Relaxed structures: P42/mmc PtS(100) on Pnma SrZnO2(101)

2 cells of PtS(100) on 1 of SrZnO2(101), with [010] along [010]; the film is strained by +3.9% and −4.1% in the plane and −0.6% along its normal. The learned potential PET-MAD placed the film on the substrate, for up to three pairs of terminations. DFT then relaxed up to 6 Å on each side of the interface, with the rest of the substrate held and the rest of the film rigid, and the same atoms of each slab alone.

The interface (32 O, 28 Pt, 28 S, 16 Sr and 16 Zn atoms), relaxed in r2SCAN+rVV10:
120
Lattice="3.3329 0 0 0 12.7135 0 0 0 57.6" pbc="T T F"
Zn 2.499 7.335 6.799
O 0.833 8.261 7.181
Sr 2.501 0.733 7.335
O 2.497 5.578 7.361
O 0.834 2.609 7.677
O 0.833 11.755 7.7
Zn 2.501 3.741 7.771
Sr 2.499 9.907 8.329
Sr 0.833 6.048 9.145
Zn 0.834 12.215 9.659
O 2.498 4.25 9.831
O 2.5 0.562 9.855
O 2.5 7.744 10.182
O 0.832 10.414 10.318
Sr 0.833 2.432 10.418
Zn 0.834 8.497 10.905
Zn 2.5 4.743 11.703
Sr 2.5 10.814 12.229
O 2.5 2.812 12.311
O 0.833 5.503 12.451
O 0.833 8.905 12.827
O 0.833 12.672 12.867
Zn 2.5 1.01 13.046
Sr 2.5 7.107 13.585
Sr 0.833 3.444 14.21
Zn 0.833 9.541 14.749
O 2.5 10.593 14.927
O 2.5 1.647 14.968
O 2.5 5.049 15.343
O 0.833 7.739 15.483
Sr 0.833 12.451 15.565
Zn 0.833 5.808 16.092
Zn 2.5 2.105 16.858
Sr 2.5 8.176 17.385
O 2.5 0.174 17.467
O 0.833 2.865 17.607
O 0.833 6.267 17.983
O 0.833 10.034 18.023
Zn 2.5 11.086 18.201
Sr 2.5 4.469 18.741
Sr 0.833 0.806 19.365
Zn 0.833 6.903 19.904
O 2.5 7.955 20.083
O 2.5 11.722 20.123
O 2.5 2.411 20.499
O 0.833 5.101 20.639
Sr 0.833 9.813 20.721
Zn 0.833 3.201 21.232
Zn 2.501 12.139 22.007
Sr 2.5 5.497 22.61
O 2.501 10.197 22.632
O 0.834 0.125 22.76
O 0.833 3.676 23.107
O 0.833 7.42 23.283
Zn 2.5 8.436 23.408
Sr 2.501 1.874 23.746
Sr 0.837 10.838 24.471
Zn 0.832 4.112 25.248
O 2.498 5.277 25.23
O 2.5 9.048 25.44
O 0.834 2.204 25.455
Sr 0.827 7.14 25.851
O 2.504 12.169 25.865
Zn 0.843 0.64 26.467
Pt 2.516 10.432 27.119
S 2.526 2.361 28.746
S 2.535 5.592 28.766
S 2.533 8.803 28.768
Pt 0.869 7.205 28.915
S 2.526 11.857 28.886
Pt 0.86 0.746 28.967
Pt 2.534 3.958 30.428
Pt 2.537 10.294 30.527
Pt 0.868 0.771 32.196
S 2.535 2.386 32.164
S 2.538 5.495 32.188
Pt 0.872 7.1 32.22
S 2.538 8.701 32.229
S 2.535 11.875 32.234
Pt 2.539 3.93 33.915
Pt 2.539 10.287 33.915
Pt 0.873 0.752 35.645
S 2.537 2.364 35.644
S 2.541 5.495 35.643
Pt 0.873 7.109 35.645
S 2.537 8.721 35.644
S 2.541 11.852 35.643
Pt 2.539 3.93 37.372
Pt 2.539 10.287 37.372
Pt 0.873 0.752 39.102
S 2.537 2.364 39.101
S 2.541 5.495 39.1
Pt 0.873 7.109 39.102
S 2.537 8.721 39.101
S 2.541 11.852 39.1
Pt 2.539 3.93 40.83
Pt 2.539 10.287 40.83
Pt 0.873 0.752 42.559
S 2.537 2.364 42.558
S 2.541 5.495 42.557
Pt 0.873 7.109 42.559
S 2.537 8.721 42.558
S 2.541 11.852 42.557
Pt 2.539 3.93 44.287
Pt 2.539 10.287 44.287
Pt 0.872 0.74 45.977
S 2.538 2.345 45.961
S 2.539 5.515 45.961
Pt 0.872 7.121 45.978
S 2.538 8.731 46.009
S 2.539 11.843 46.009
Pt 2.535 3.929 47.654
Pt 2.534 10.286 47.757
Pt 0.865 0.732 49.266
S 2.531 2.306 49.3
S 2.529 5.552 49.298
Pt 0.863 7.127 49.263
S 2.529 8.71 49.446
S 2.53 11.86 49.449
Pt 2.489 3.932 50.837

The strained slab of P42/mmc PtS(100) alone (28 Pt and 28 S atoms), relaxed in r2SCAN+rVV10:
56
Lattice="3.3329 0 0 0 12.7135 0 0 0 38.4" pbc="T T F"
Pt 2.521 10.288 7.41
S 2.538 2.319 8.826
S 2.538 5.543 8.828
Pt 0.872 0.717 8.976
Pt 0.872 7.146 8.976
S 2.538 8.695 8.983
S 2.538 11.881 8.982
Pt 2.54 3.93 10.504
Pt 2.54 10.289 10.635
Pt 0.877 0.769 12.309
S 2.543 2.382 12.269
S 2.543 5.481 12.268
Pt 0.877 7.094 12.309
S 2.543 8.699 12.336
S 2.543 11.878 12.336
Pt 2.545 3.932 14.014
Pt 2.545 10.288 14.014
Pt 0.879 0.754 15.744
S 2.543 2.366 15.743
S 2.547 5.497 15.742
Pt 0.879 7.111 15.744
S 2.543 8.723 15.743
S 2.547 11.853 15.742
Pt 2.545 3.932 17.471
Pt 2.545 10.288 17.471
Pt 0.879 0.754 19.201
S 2.543 2.366 19.2
S 2.547 5.497 19.199
Pt 0.879 7.111 19.201
S 2.543 8.723 19.2
S 2.547 11.853 19.199
Pt 2.545 3.932 20.928
Pt 2.545 10.288 20.928
Pt 0.879 0.754 22.658
S 2.543 2.366 22.657
S 2.547 5.497 22.656
Pt 0.879 7.111 22.658
S 2.543 8.723 22.657
S 2.547 11.853 22.656
Pt 2.545 3.932 24.386
Pt 2.545 10.288 24.386
Pt 0.878 0.741 26.076
S 2.544 2.346 26.06
S 2.545 5.516 26.06
Pt 0.878 7.123 26.077
S 2.544 8.732 26.108
S 2.545 11.844 26.108
Pt 2.541 3.931 27.753
Pt 2.54 10.288 27.856
Pt 0.871 0.734 29.365
S 2.537 2.308 29.399
S 2.535 5.553 29.397
Pt 0.869 7.129 29.362
S 2.535 8.711 29.545
S 2.536 11.862 29.548
Pt 2.495 3.933 30.936

The interface (32 O, 28 Pt, 28 S, 16 Sr and 16 Zn atoms), relaxed in r2SCAN+rVV10:
120
Lattice="3.3329 0 0 0 12.7135 0 0 0 57.6" pbc="T T F"
Sr 0.833 8.679 6.987
Zn 0.835 2.182 7.136
O 2.501 3.225 7.16
O 2.498 6.949 7.195
Sr 0.833 5.063 7.736
O 2.498 10.3 7.72
O 0.831 0.495 7.842
Zn 0.832 11.342 8.136
Zn 2.499 7.295 9.138
Sr 2.498 0.746 9.629
O 2.497 5.438 9.683
O 0.833 8.13 9.721
O 0.832 11.559 10.173
O 0.834 2.646 10.258
Zn 2.501 3.643 10.394
Sr 2.499 9.82 10.844
Sr 0.833 6.057 11.599
Zn 0.833 12.179 12.097
O 2.5 0.517 12.275
O 2.5 4.284 12.315
O 2.5 7.686 12.691
O 0.833 10.377 12.831
Sr 0.833 2.375 12.913
Zn 0.833 8.446 13.439
Zn 2.5 4.743 14.206
Sr 2.5 10.814 14.732
O 2.5 2.812 14.814
O 0.833 5.503 14.954
O 0.833 8.905 15.33
O 0.833 12.672 15.37
Zn 2.5 1.01 15.548
Sr 2.5 7.107 16.088
Sr 0.833 3.444 16.712
Zn 0.833 9.541 17.252
O 2.5 10.593 17.43
O 2.5 1.647 17.47
O 2.5 5.049 17.846
O 0.833 7.739 17.986
Sr 0.833 12.451 18.068
Zn 0.833 5.808 18.595
Zn 2.5 2.105 19.361
Sr 2.5 8.176 19.888
O 2.5 0.174 19.97
O 0.833 2.865 20.11
O 0.833 6.267 20.485
O 0.833 10.034 20.525
Zn 2.5 11.086 20.704
Sr 2.495 4.503 21.195
Sr 0.855 0.778 21.866
Zn 0.819 6.922 22.405
O 2.483 7.984 22.483
O 2.553 11.668 22.682
O 2.495 2.37 22.976
O 0.822 5.136 23.088
Sr 0.806 9.706 23.221
Zn 0.824 3.25 23.61
Zn 2.708 12.036 24.576
Sr 2.462 5.585 25.077
O 0.998 0.171 25.316
O 0.82 7.572 25.278
O 2.062 10.257 25.267
O 0.795 3.674 25.475
Zn 2.522 8.457 25.89
Sr 2.47 2.077 26.029
Pt 1.407 11.428 26.883
S 1.44 6.531 28.452
Pt 3.099 8.182 28.509
S 1.455 9.796 28.508
S 1.307 0.104 28.689
S 1.344 3.284 28.695
Pt 3.001 1.677 28.919
Pt 1.426 4.976 30.241
Pt 1.423 11.25 30.319
S 1.427 0.147 32.021
Pt 3.092 1.769 31.998
S 1.428 3.397 31.983
S 1.475 6.509 31.992
S 1.476 9.701 32.046
Pt 3.144 8.107 32.057
Pt 1.455 4.941 33.725
Pt 1.455 11.297 33.725
S 1.457 0.149 35.453
Pt 3.122 1.763 35.455
S 1.453 3.375 35.454
S 1.457 6.506 35.453
Pt 3.122 8.12 35.455
S 1.453 9.732 35.454
Pt 1.455 4.941 37.182
Pt 1.455 11.297 37.182
S 1.457 0.149 38.91
Pt 3.122 1.763 38.912
S 1.453 3.375 38.911
S 1.457 6.506 38.91
Pt 3.122 8.12 38.912
S 1.453 9.732 38.911
Pt 1.455 4.941 40.639
Pt 1.455 11.297 40.639
S 1.457 0.149 42.367
Pt 3.122 1.763 42.369
S 1.453 3.375 42.368
S 1.457 6.506 42.367
Pt 3.122 8.12 42.369
S 1.453 9.732 42.368
Pt 1.455 4.941 44.096
Pt 1.455 11.297 44.096
S 1.455 0.14 45.818
Pt 3.121 1.75 45.787
S 1.454 3.355 45.77
S 1.455 6.525 45.77
Pt 3.121 8.132 45.788
S 1.454 9.742 45.818
Pt 1.451 4.94 47.464
Pt 1.45 11.297 47.566
Pt 3.114 1.743 49.076
S 1.447 3.317 49.11
S 1.445 6.562 49.108
Pt 3.112 8.138 49.073
S 1.446 0.157 49.259
S 1.445 9.72 49.256
Pt 1.405 4.942 50.646

The interface (32 O, 28 Pt, 28 S, 16 Sr and 16 Zn atoms), relaxed in r2SCAN+rVV10:
120
Lattice="3.3329 0 0 0 12.7135 0 0 0 60.48" pbc="T T F"
Zn 2.499 7.335 7.505
O 0.833 8.261 7.888
Sr 2.501 0.733 8.042
O 2.497 5.578 8.068
O 0.834 2.609 8.384
O 0.833 11.755 8.407
Zn 2.501 3.741 8.478
Sr 2.499 9.907 9.036
Sr 0.833 6.048 9.852
Zn 0.834 12.215 10.366
O 2.498 4.25 10.538
O 2.5 0.562 10.562
O 2.5 7.744 10.889
O 0.832 10.414 11.025
Sr 0.833 2.432 11.125
Zn 0.834 8.497 11.612
Zn 2.5 4.743 12.41
Sr 2.5 10.814 12.936
O 2.5 2.812 13.018
O 0.833 5.503 13.158
O 0.833 8.905 13.534
O 0.833 12.672 13.574
Zn 2.5 1.01 13.752
Sr 2.5 7.107 14.292
Sr 0.833 3.444 14.916
Zn 0.833 9.541 15.456
O 2.5 10.593 15.634
O 2.5 1.647 15.674
O 2.5 5.049 16.05
O 0.833 7.739 16.19
Sr 0.833 12.451 16.272
Zn 0.833 5.808 16.799
Zn 2.5 2.105 17.565
Sr 2.5 8.176 18.092
O 2.5 0.174 18.174
O 0.833 2.865 18.314
O 0.833 6.267 18.689
O 0.833 10.034 18.73
Zn 2.5 11.086 18.908
Sr 2.5 4.469 19.447
Sr 0.833 0.806 20.072
Zn 0.833 6.903 20.611
O 2.5 7.955 20.79
O 2.5 11.722 20.83
O 2.5 2.411 21.206
O 0.833 5.101 21.346
Sr 0.833 9.813 21.428
Zn 0.834 3.174 21.962
Zn 2.504 12.164 22.728
Sr 2.502 5.499 23.253
O 2.504 10.242 23.318
O 0.838 0.211 23.408
O 0.838 3.665 23.845
O 0.837 7.371 23.791
Zn 2.504 8.432 23.989
Sr 2.508 1.841 24.544
Sr 0.841 10.794 25.275
Zn 0.839 4.204 25.893
O 2.506 8.932 25.91
O 2.505 5.342 25.98
O 0.842 2.366 26.343
O 2.519 12.488 26.26
Sr 0.838 7.251 26.363
Zn 0.854 0.613 26.973
S 0.927 9.035 29.072
S 0.924 12.21 29.113
Pt 2.593 10.62 29.215
Pt 0.938 1.039 30.746
Pt 0.94 7.541 30.746
Pt 2.616 10.652 32.323
S 0.954 2.704 32.4
S 0.954 5.884 32.408
S 0.95 9.053 32.423
S 0.95 12.251 32.424
Pt 2.621 4.294 32.487
Pt 0.956 1.12 34.112
Pt 0.957 7.471 34.114
S 0.962 2.684 35.837
Pt 2.627 4.298 35.839
S 0.958 5.91 35.838
S 0.962 9.041 35.837
Pt 2.627 10.655 35.839
S 0.958 12.267 35.838
Pt 0.96 1.119 37.566
Pt 0.96 7.476 37.566
S 0.962 2.684 39.294
Pt 2.627 4.298 39.296
S 0.958 5.91 39.295
S 0.962 9.041 39.294
Pt 2.627 10.655 39.296
S 0.958 12.267 39.295
Pt 0.96 1.119 41.024
Pt 0.96 7.476 41.024
S 0.962 2.684 42.751
Pt 2.627 4.298 42.754
S 0.958 5.91 42.752
S 0.962 9.041 42.751
Pt 2.627 10.655 42.754
S 0.958 12.267 42.752
Pt 0.96 1.119 44.481
Pt 0.96 7.476 44.481
S 0.962 2.684 46.208
Pt 2.627 4.298 46.211
S 0.958 5.91 46.209
S 0.962 9.041 46.208
Pt 2.627 10.655 46.211
S 0.958 12.267 46.209
Pt 0.957 1.112 47.92
Pt 0.958 7.481 47.92
S 0.955 2.698 49.594
Pt 2.622 4.295 49.625
S 0.955 5.889 49.59
S 0.959 9.055 49.643
Pt 2.625 10.654 49.579
S 0.959 12.251 49.64
Pt 0.946 1.212 51.297
Pt 0.949 7.373 51.294
Pt 2.603 4.289 52.843
S 0.936 2.703 52.986
S 0.936 5.874 52.975

The strained slab of P42/mmc PtS(100) alone (28 Pt and 28 S atoms), relaxed in r2SCAN+rVV10:
56
Lattice="3.3329 0 0 0 12.7135 0 0 0 38.4" pbc="T T F"
S 0.98 9.091 7.289
S 0.98 12.244 7.289
Pt 2.647 10.667 7.496
Pt 0.981 1.05 8.93
Pt 0.982 7.571 8.93
Pt 2.648 10.668 10.431
S 0.982 2.724 10.588
S 0.982 5.897 10.589
S 0.982 9.067 10.588
S 0.982 12.268 10.588
Pt 2.649 4.311 10.688
Pt 0.984 1.134 12.29
Pt 0.985 7.488 12.29
S 0.989 2.699 14.014
Pt 2.654 4.312 14.017
S 0.986 5.925 14.015
S 0.989 9.055 14.014
Pt 2.654 10.669 14.017
S 0.986 12.281 14.015
Pt 0.987 1.134 15.744
Pt 0.987 7.49 15.744
S 0.989 2.699 17.471
Pt 2.654 4.312 17.474
S 0.986 5.925 17.472
S 0.989 9.055 17.471
Pt 2.654 10.669 17.474
S 0.986 12.281 17.472
Pt 0.987 1.134 19.201
Pt 0.987 7.49 19.201
S 0.989 2.699 20.929
Pt 2.654 4.312 20.931
S 0.986 5.925 20.93
S 0.989 9.055 20.929
Pt 2.654 10.669 20.931
S 0.986 12.281 20.93
Pt 0.987 1.134 22.658
Pt 0.987 7.49 22.658
S 0.989 2.699 24.386
Pt 2.654 4.312 24.388
S 0.986 5.925 24.387
S 0.989 9.055 24.386
Pt 2.654 10.669 24.388
S 0.986 12.281 24.387
Pt 0.984 1.127 26.097
Pt 0.986 7.496 26.097
S 0.982 2.713 27.771
Pt 2.649 4.31 27.803
S 0.982 5.904 27.767
S 0.987 9.07 27.82
Pt 2.652 10.668 27.756
S 0.986 12.265 27.817
Pt 0.973 1.226 29.475
Pt 0.976 7.388 29.471
Pt 2.63 4.304 31.02
S 0.963 2.717 31.164
S 0.964 5.888 31.153
